Relaxed crystal structures

CaHSBr (P63mc), relaxed in r2SCAN+rVV10:
{"group": "P6_3mc", "cell": {"a": 4.304, "c": 12.145}, "sites": [["Ca", "2b", "1/3", "2/3", 0], ["H", "2a", 0, 0, 0.2123], ["S", "2a", 0, 0, 0.1019], ["Br", "2b", "1/3", "2/3", 0.365]]}

Li2CaSiS4 (I-42m), relaxed in r2SCAN+rVV10:
{"group": "I-42m", "cell": {"a": 6.411, "c": 7.421}, "sites": [["Ca", "2a", 0, 0, 0], ["Si", "2b", 0, 0, 0.5], ["Li", "4d", 0, 0.5, 0.25], ["S", "8i", 0.1934, 0.1934, 0.3384]]}

Li2CaSiSe4 (I-42m), relaxed in r2SCAN+rVV10:
{"group": "I-42m", "cell": {"a": 6.793, "c": 7.688}, "sites": [["Ca", "2a", 0, 0, 0], ["Si", "2b", 0, 0, 0.5], ["Li", "4d", 0, 0.5, 0.25], ["Se", "8i", 0.1949, 0.1949, 0.333]]}

Li2CaSnS4 (I-42m), relaxed in r2SCAN+rVV10:
{"group": "I-42m", "cell": {"a": 6.526, "c": 7.892}, "sites": [["Ca", "2a", 0, 0, 0], ["Sn", "2b", 0, 0, 0.5], ["Li", "4d", 0, 0.5, 0.25], ["S", "8i", 0.2159, 0.2159, 0.3328]]}

Ba4CaO5 (R-3m), relaxed in r2SCAN+rVV10:
{"group": "R-3m", "cell": {"a": 3.786, "c": 46.923}, "sites": [["Ca", "3a", 0, 0, 0], ["Ba", "6c", 0, 0, 0.3955], ["Ba", "6c", 0, 0, 0.2015], ["O", "6c", 0, 0, 0.3058], ["O", "6c", 0, 0, 0.097], ["O", "3b", 0, 0, 0.5]]}

Ba4CaS5 (R-3m), relaxed in r2SCAN+rVV10:
{"group": "R-3m", "cell": {"a": 4.413, "c": 54.338}, "sites": [["Ca", "3a", 0, 0, 0], ["Ba", "6c", 0, 0, 0.3959], ["Ba", "6c", 0, 0, 0.2014], ["S", "6c", 0, 0, 0.3054], ["S", "6c", 0, 0, 0.0972], ["S", "3b", 0, 0, 0.5]]}

Li2CaSiSe4 (I-4), relaxed in r2SCAN+rVV10:
{"group": "I-4", "cell": {"a": 5.968, "c": 11.542}, "sites": [["Li", "2a", 0, 0, 0], ["Li", "2c", 0, 0.5, 0.25], ["Ca", "2d", 0, 0.5, 0.75], ["Si", "2b", 0, 0, 0.5], ["Se", "8g", 0.2561, 0.2985, 0.1105]]}
